Relaxed structures from a DFT study of Ru(acac)(CO) adsorbed on Al-terminated RuAl(100)

They can include metastable forms and reference structures, such as a clean host or a free molecule. Learned potentials proposed many of the starting structures, and made any amorphous part.

A slab (Al72C6H7O3Ru55), relaxed in rev-vdW-DF2 with the first 72 atoms held:
143
Lattice="12.6974 0 0 0 12.6974 0 0 0 27.5" pbc="T T F"
Al 0 0 6
Al 4.233 0 6
Al 8.465 0 6
Al 2.116 2.116 6
Al 6.349 2.116 6
Al 10.581 2.116 6
Al 0 4.233 6
Al 4.233 4.233 6
Al 8.465 4.233 6
Al 2.116 6.349 6
Al 6.349 6.349 6
Al 10.581 6.349 6
Al 0 8.465 6
Al 4.233 8.465 6
Al 8.465 8.465 6
Al 2.116 10.581 6
Al 6.349 10.581 6
Al 10.581 10.581 6
Ru 2.116 0 7.496
Ru 6.349 0 7.496
Ru 10.581 0 7.496
Ru 0 2.116 7.496
Ru 4.233 2.116 7.496
Ru 8.465 2.116 7.496
Ru 2.116 4.233 7.496
Ru 6.349 4.233 7.496
Ru 10.581 4.233 7.496
Ru 0 6.349 7.496
Ru 4.233 6.349 7.496
Ru 8.465 6.349 7.496
Ru 2.116 8.465 7.496
Ru 6.349 8.465 7.496
Ru 10.581 8.465 7.496
Ru 0 10.581 7.496
Ru 4.233 10.581 7.496
Ru 8.465 10.581 7.496
Al 0 0 8.993
Al 4.233 0 8.993
Al 8.465 0 8.993
Al 2.116 2.116 8.993
Al 6.349 2.116 8.993
Al 10.581 2.116 8.993
Al 0 4.233 8.993
Al 4.233 4.233 8.993
Al 8.465 4.233 8.993
Al 2.116 6.349 8.993
Al 6.349 6.349 8.993
Al 10.581 6.349 8.993
Al 0 8.465 8.993
Al 4.233 8.465 8.993
Al 8.465 8.465 8.993
Al 2.116 10.581 8.993
Al 6.349 10.581 8.993
Al 10.581 10.581 8.993
Ru 2.116 0 10.489
Ru 6.349 0 10.489
Ru 10.581 0 10.489
Ru 0 2.116 10.489
Ru 4.233 2.116 10.489
Ru 8.465 2.116 10.489
Ru 2.116 4.233 10.489
Ru 6.349 4.233 10.489
Ru 10.581 4.233 10.489
Ru 0 6.349 10.489
Ru 4.233 6.349 10.489
Ru 8.465 6.349 10.489
Ru 2.116 8.465 10.489
Ru 6.349 8.465 10.489
Ru 10.581 8.465 10.489
Ru 0 10.581 10.489
Ru 4.233 10.581 10.489
Ru 8.465 10.581 10.489
Al 4.241 0.009 11.944
Al 10.577 6.338 11.945
Al 8.44 8.466 11.945
Al 6.37 10.583 11.944
Al 2.119 2.141 11.957
Al 6.351 2.121 11.952
Al 10.585 2.102 11.96
Al 0.004 4.212 11.95
Al 4.227 4.244 11.965
Al 8.463 4.228 11.951
Al 6.334 6.347 11.958
Al 2.125 6.37 11.983
Al 0.006 8.468 11.974
Al 4.208 8.458 11.979
Al 2.11 10.58 11.975
Al 10.604 10.592 11.978
Al 8.481 12.695 11.957
Al 12.691 12.672 11.971
Ru 2.13 0.026 13.489
Ru 6.367 0.009 13.509
Ru 0.005 2.101 13.534
Ru 4.238 2.13 13.535
Ru 8.472 2.113 13.529
Ru 6.345 4.235 13.528
Ru 10.579 4.216 13.528
Ru 0.012 6.317 13.482
Ru 8.451 6.339 13.515
Ru 6.32 8.467 13.513
Ru 10.538 8.468 13.468
Ru 4.264 10.577 13.472
Ru 8.481 10.58 13.537
Ru 2.114 4.276 13.557
Ru 4.203 6.38 13.551
Ru 2.104 8.493 13.563
Ru 0.027 10.531 13.584
Ru 10.597 12.673 13.566
Al 10.583 6.356 14.733
Al 4.254 12.684 14.742
Al 2.122 2.143 14.769
Al 6.354 2.118 14.774
Al 10.588 2.094 14.783
Al 8.462 4.231 14.773
Al 12.696 4.231 14.775
Al 4.228 4.268 14.782
Al 6.32 6.363 14.767
Al 12.561 8.32 14.821
Al 8.439 8.457 14.757
Al 6.351 10.578 14.756
Al 2.24 10.68 14.85
Al 0.039 12.655 14.791
Al 8.474 12.692 14.78
Al 10.57 10.553 14.914
Al 2.097 6.419 15.003
Al 4.216 8.494 14.968
Ru 0.958 9.468 16.532
O 2.104 6.65 16.775
O 4.294 8.647 16.752
O 10.823 10.373 16.842
C 11.958 9.874 16.95
H 4.41 11.188 17.443
C 1.528 7.557 17.595
C 3.439 9.272 17.563
H 12.367 6.495 17.839
C 2.271 8.689 18.108
C 4.019 10.5 18.215
C 0.443 6.964 18.466
H 4.882 10.206 18.837
H 3.289 11.036 18.835
H 1.883 9.152 19.019
H 0.886 6.173 19.098
H 12.665 7.719 19.105

A slab (Al72C6H7O3Ru55), relaxed in rev-vdW-DF2 with the first 72 atoms held:
143
Lattice="12.6974 0 0 0 12.6974 0 0 0 27.5" pbc="T T F"
Al 0 0 6
Al 4.233 0 6
Al 8.465 0 6
Al 2.116 2.116 6
Al 6.349 2.116 6
Al 10.581 2.116 6
Al 0 4.233 6
Al 4.233 4.233 6
Al 8.465 4.233 6
Al 2.116 6.349 6
Al 6.349 6.349 6
Al 10.581 6.349 6
Al 0 8.465 6
Al 4.233 8.465 6
Al 8.465 8.465 6
Al 2.116 10.581 6
Al 6.349 10.581 6
Al 10.581 10.581 6
Ru 2.116 0 7.496
Ru 6.349 0 7.496
Ru 10.581 0 7.496
Ru 0 2.116 7.496
Ru 4.233 2.116 7.496
Ru 8.465 2.116 7.496
Ru 2.116 4.233 7.496
Ru 6.349 4.233 7.496
Ru 10.581 4.233 7.496
Ru 0 6.349 7.496
Ru 4.233 6.349 7.496
Ru 8.465 6.349 7.496
Ru 2.116 8.465 7.496
Ru 6.349 8.465 7.496
Ru 10.581 8.465 7.496
Ru 0 10.581 7.496
Ru 4.233 10.581 7.496
Ru 8.465 10.581 7.496
Al 0 0 8.993
Al 4.233 0 8.993
Al 8.465 0 8.993
Al 2.116 2.116 8.993
Al 6.349 2.116 8.993
Al 10.581 2.116 8.993
Al 0 4.233 8.993
Al 4.233 4.233 8.993
Al 8.465 4.233 8.993
Al 2.116 6.349 8.993
Al 6.349 6.349 8.993
Al 10.581 6.349 8.993
Al 0 8.465 8.993
Al 4.233 8.465 8.993
Al 8.465 8.465 8.993
Al 2.116 10.581 8.993
Al 6.349 10.581 8.993
Al 10.581 10.581 8.993
Ru 2.116 0 10.489
Ru 6.349 0 10.489
Ru 10.581 0 10.489
Ru 0 2.116 10.489
Ru 4.233 2.116 10.489
Ru 8.465 2.116 10.489
Ru 2.116 4.233 10.489
Ru 6.349 4.233 10.489
Ru 10.581 4.233 10.489
Ru 0 6.349 10.489
Ru 4.233 6.349 10.489
Ru 8.465 6.349 10.489
Ru 2.116 8.465 10.489
Ru 6.349 8.465 10.489
Ru 10.581 8.465 10.489
Ru 0 10.581 10.489
Ru 4.233 10.581 10.489
Ru 8.465 10.581 10.489
Al 4.241 4.223 11.949
Al 2.127 6.327 11.942
Al 12.676 8.472 11.942
Al 10.563 10.585 11.947
Al 0.005 0.037 11.957
Al 8.463 0.003 11.955
Al 2.114 2.086 11.965
Al 6.353 2.115 11.955
Al 10.587 2.135 11.971
Al 8.483 4.241 11.973
Al 12.687 4.237 11.978
Al 10.583 6.341 11.979
Al 6.377 6.353 11.966
Al 4.244 8.472 11.962
Al 8.438 8.461 11.969
Al 2.129 10.592 11.957
Al 6.336 10.573 11.968
Al 4.225 12.684 11.966
Ru 2.104 8.448 13.381
Ru -0.001 10.619 13.447
Ru 10.577 0.012 13.534
Ru 4.239 2.094 13.518
Ru 8.472 2.124 13.533
Ru 2.111 4.218 13.485
Ru 6.36 4.229 13.54
Ru 0.024 6.378 13.492
Ru 4.258 6.353 13.483
Ru 10.567 8.459 13.504
Ru 8.446 10.587 13.526
Ru 6.344 12.691 13.538
Ru 0.005 2.15 13.557
Ru 10.625 4.277 13.597
Ru 8.504 6.355 13.567
Ru 6.295 8.46 13.582
Ru 4.203 10.553 13.551
Ru 2.112 12.64 13.588
Al 4.213 4.228 14.737
Al 10.59 10.568 14.74
Al 8.463 0.003 14.778
Al 12.69 0.012 14.782
Al 2.125 2.107 14.766
Al 6.349 2.113 14.78
Al 10.594 2.146 14.788
Al 8.496 4.243 14.793
Al 2.17 6.306 14.795
Al 6.366 6.343 14.785
Al 8.453 8.474 14.775
Al 12.667 8.549 14.773
Al 6.317 10.574 14.795
Al 4.227 12.669 14.796
Al 4.06 8.425 14.933
Al 2.056 10.421 14.911
Al 0.06 4.298 14.964
Al 10.662 6.399 14.983
Ru 1.726 8.23 16.371
O 0.38 4.694 16.708
O 10.999 6.695 16.766
H 2.944 4.56 17.357
C 1.065 5.618 17.358
C 1.924 9.775 17.404
C 11.862 7.312 17.521
H 10.776 9.157 17.646
C 0.495 6.865 17.773
C 2.296 5.109 18.062
O 2.086 10.668 18.158
C 11.302 8.458 18.317
H 2.876 5.915 18.528
H 0.968 7.327 18.646
H 1.988 4.381 18.835
H 12.073 9.002 18.875
H 10.546 8.062 19.017

A slab (Al72C6H7O3Ru55), relaxed in rev-vdW-DF2 with the first 72 atoms held:
143
Lattice="12.6974 0 0 0 12.6974 0 0 0 27.5" pbc="T T F"
Al 0 0 6
Al 4.233 0 6
Al 8.465 0 6
Al 2.116 2.116 6
Al 6.349 2.116 6
Al 10.581 2.116 6
Al 0 4.233 6
Al 4.233 4.233 6
Al 8.465 4.233 6
Al 2.116 6.349 6
Al 6.349 6.349 6
Al 10.581 6.349 6
Al 0 8.465 6
Al 4.233 8.465 6
Al 8.465 8.465 6
Al 2.116 10.581 6
Al 6.349 10.581 6
Al 10.581 10.581 6
Ru 2.116 0 7.496
Ru 6.349 0 7.496
Ru 10.581 0 7.496
Ru 0 2.116 7.496
Ru 4.233 2.116 7.496
Ru 8.465 2.116 7.496
Ru 2.116 4.233 7.496
Ru 6.349 4.233 7.496
Ru 10.581 4.233 7.496
Ru 0 6.349 7.496
Ru 4.233 6.349 7.496
Ru 8.465 6.349 7.496
Ru 2.116 8.465 7.496
Ru 6.349 8.465 7.496
Ru 10.581 8.465 7.496
Ru 0 10.581 7.496
Ru 4.233 10.581 7.496
Ru 8.465 10.581 7.496
Al 0 0 8.993
Al 4.233 0 8.993
Al 8.465 0 8.993
Al 2.116 2.116 8.993
Al 6.349 2.116 8.993
Al 10.581 2.116 8.993
Al 0 4.233 8.993
Al 4.233 4.233 8.993
Al 8.465 4.233 8.993
Al 2.116 6.349 8.993
Al 6.349 6.349 8.993
Al 10.581 6.349 8.993
Al 0 8.465 8.993
Al 4.233 8.465 8.993
Al 8.465 8.465 8.993
Al 2.116 10.581 8.993
Al 6.349 10.581 8.993
Al 10.581 10.581 8.993
Ru 2.116 0 10.489
Ru 6.349 0 10.489
Ru 10.581 0 10.489
Ru 0 2.116 10.489
Ru 4.233 2.116 10.489
Ru 8.465 2.116 10.489
Ru 2.116 4.233 10.489
Ru 6.349 4.233 10.489
Ru 10.581 4.233 10.489
Ru 0 6.349 10.489
Ru 4.233 6.349 10.489
Ru 8.465 6.349 10.489
Ru 2.116 8.465 10.489
Ru 6.349 8.465 10.489
Ru 10.581 8.465 10.489
Ru 0 10.581 10.489
Ru 4.233 10.581 10.489
Ru 8.465 10.581 10.489
Al 0.001 0.004 11.961
Al 4.228 0.004 11.961
Al 2.115 2.118 11.97
Al 6.346 2.111 11.965
Al 10.586 2.118 11.963
Al 0.003 4.229 11.961
Al 4.222 4.232 11.952
Al 8.466 4.232 11.963
Al 2.115 6.349 11.954
Al 6.353 6.366 11.961
Al 10.58 6.352 11.955
Al 0.002 8.465 11.954
Al 4.236 8.469 11.959
Al 8.461 8.454 11.964
Al 2.124 10.584 11.96
Al 6.346 10.579 11.974
Al 10.581 10.582 11.957
Al 8.467 12.685 11.958
Ru 8.465 2.092 13.442
Ru 2.115 0.006 13.536
Ru 10.57 0.011 13.512
Ru 2.116 4.237 13.537
Ru 6.348 4.233 13.477
Ru 10.572 4.235 13.5
Ru 0.001 6.35 13.536
Ru 4.233 6.351 13.526
Ru 2.118 8.467 13.531
Ru 10.584 8.464 13.523
Ru 0.005 10.581 13.534
Ru 4.259 10.589 13.541
Ru 8.445 10.58 13.52
Ru 6.362 12.693 13.509
Ru 4.263 2.127 13.55
Ru 12.667 2.12 13.563
Ru 8.466 6.32 13.554
Ru 6.349 8.49 13.553
Al 4.263 0.016 14.769
Al 12.671 0 14.78
Al 2.121 2.12 14.773
Al 4.259 4.237 14.777
Al 12.678 4.234 14.779
Al 6.352 6.346 14.773
Al 10.577 6.34 14.777
Al 2.12 6.35 14.781
Al 4.239 8.473 14.778
Al 8.466 8.462 14.772
Al 12.695 8.468 14.779
Al 2.138 10.587 14.77
Al 10.559 10.595 14.754
Al 6.419 2.122 14.9
Al 10.49 2.142 14.874
Al 8.443 4.174 14.871
Al 8.452 12.641 14.899
Al 6.369 10.607 14.997
Ru 8.355 2.19 16.46
O 8.66 0.086 16.727
O 6.49 10.802 16.773
C 7.889 3.767 17.317
H 3.875 11.143 17.288
C 5.94 11.714 17.59
C 7.954 0.584 17.811
O 7.573 4.753 17.885
C 6.564 0.156 18.015
C 4.58 11.338 18.117
H 6.02 0.76 18.745
H 4.659 10.392 18.678
H 4.156 12.109 18.773
H 9.787 1.099 18.85
C 8.803 0.659 19.065
H 8.952 12.344 19.482
H 8.304 1.273 19.826

A slab (Al72C6H7O3Ru55), relaxed in rev-vdW-DF2 with the first 72 atoms held:
143
Lattice="12.6974 0 0 0 12.6974 0 0 0 27.5" pbc="T T F"
Al 0 0 6
Al 4.233 0 6
Al 8.465 0 6
Al 2.116 2.116 6
Al 6.349 2.116 6
Al 10.581 2.116 6
Al 0 4.233 6
Al 4.233 4.233 6
Al 8.465 4.233 6
Al 2.116 6.349 6
Al 6.349 6.349 6
Al 10.581 6.349 6
Al 0 8.465 6
Al 4.233 8.465 6
Al 8.465 8.465 6
Al 2.116 10.581 6
Al 6.349 10.581 6
Al 10.581 10.581 6
Ru 2.116 0 7.496
Ru 6.349 0 7.496
Ru 10.581 0 7.496
Ru 0 2.116 7.496
Ru 4.233 2.116 7.496
Ru 8.465 2.116 7.496
Ru 2.116 4.233 7.496
Ru 6.349 4.233 7.496
Ru 10.581 4.233 7.496
Ru 0 6.349 7.496
Ru 4.233 6.349 7.496
Ru 8.465 6.349 7.496
Ru 2.116 8.465 7.496
Ru 6.349 8.465 7.496
Ru 10.581 8.465 7.496
Ru 0 10.581 7.496
Ru 4.233 10.581 7.496
Ru 8.465 10.581 7.496
Al 0 0 8.993
Al 4.233 0 8.993
Al 8.465 0 8.993
Al 2.116 2.116 8.993
Al 6.349 2.116 8.993
Al 10.581 2.116 8.993
Al 0 4.233 8.993
Al 4.233 4.233 8.993
Al 8.465 4.233 8.993
Al 2.116 6.349 8.993
Al 6.349 6.349 8.993
Al 10.581 6.349 8.993
Al 0 8.465 8.993
Al 4.233 8.465 8.993
Al 8.465 8.465 8.993
Al 2.116 10.581 8.993
Al 6.349 10.581 8.993
Al 10.581 10.581 8.993
Ru 2.116 0 10.489
Ru 6.349 0 10.489
Ru 10.581 0 10.489
Ru 0 2.116 10.489
Ru 4.233 2.116 10.489
Ru 8.465 2.116 10.489
Ru 2.116 4.233 10.489
Ru 6.349 4.233 10.489
Ru 10.581 4.233 10.489
Ru 0 6.349 10.489
Ru 4.233 6.349 10.489
Ru 8.465 6.349 10.489
Ru 2.116 8.465 10.489
Ru 6.349 8.465 10.489
Ru 10.581 8.465 10.489
Ru 0 10.581 10.489
Ru 4.233 10.581 10.489
Ru 8.465 10.581 10.489
Al 8.455 0.022 11.942
Al 6.34 2.126 11.949
Al 0.018 8.461 11.946
Al 10.603 10.574 11.942
Al 12.693 0.008 11.98
Al 2.098 2.108 11.973
Al 10.592 2.11 11.979
Al 4.228 4.234 11.955
Al 12.692 4.213 11.971
Al 8.467 4.263 11.965
Al 2.119 6.345 11.955
Al 10.576 6.312 11.957
Al 6.356 6.362 11.966
Al 4.245 8.473 11.968
Al 8.453 8.454 11.957
Al 2.143 10.585 11.969
Al 6.337 10.574 11.961
Al 4.204 12.693 11.965
Ru 10.582 8.426 13.447
Ru 8.477 10.599 13.379
Ru 4.22 2.119 13.54
Ru 8.47 2.132 13.484
Ru 2.109 4.224 13.533
Ru 6.342 4.255 13.518
Ru 0.004 6.337 13.534
Ru 4.237 6.355 13.538
Ru 2.135 8.459 13.526
Ru 0.015 10.587 13.504
Ru 6.322 12.694 13.482
Ru 10.554 12.665 13.498
Ru 12.654 2.071 13.598
Ru 10.575 4.198 13.556
Ru 8.469 6.406 13.589
Ru 6.378 8.493 13.55
Ru 4.286 10.586 13.582
Ru 2.076 12.691 13.567
Al 6.368 2.122 14.737
Al 12.689 8.478 14.74
Al 4.214 0.005 14.785
Al 8.406 0.046 14.794
Al 2.085 2.106 14.793
Al 4.232 4.236 14.78
Al 8.456 4.242 14.766
Al 12.685 4.202 14.788
Al 2.118 6.346 14.778
Al 10.588 6.336 14.782
Al 6.354 6.378 14.796
Al 4.265 8.472 14.795
Al 10.614 10.493 14.775
Al 2.128 10.572 14.775
Al 8.525 8.627 14.911
Al 6.522 10.621 14.932
Al 10.522 2.052 14.963
Al 12.616 12.646 14.985
Ru 8.853 10.823 16.365
O 10.204 1.672 16.712
O 12.272 12.355 16.767
C 9.522 0.755 17.372
H 7.641 1.809 17.369
C 8.62 9.29 17.41
C 11.403 11.736 17.516
H 12.484 9.888 17.635
C 10.078 12.196 17.773
C 8.294 1.269 18.077
O 8.428 8.404 18.165
C 11.954 10.583 18.308
H 7.718 0.467 18.555
H 9.599 11.731 18.641
H 8.605 2.006 18.839
H 11.177 10.035 18.853
H 0.007 10.973 19.017
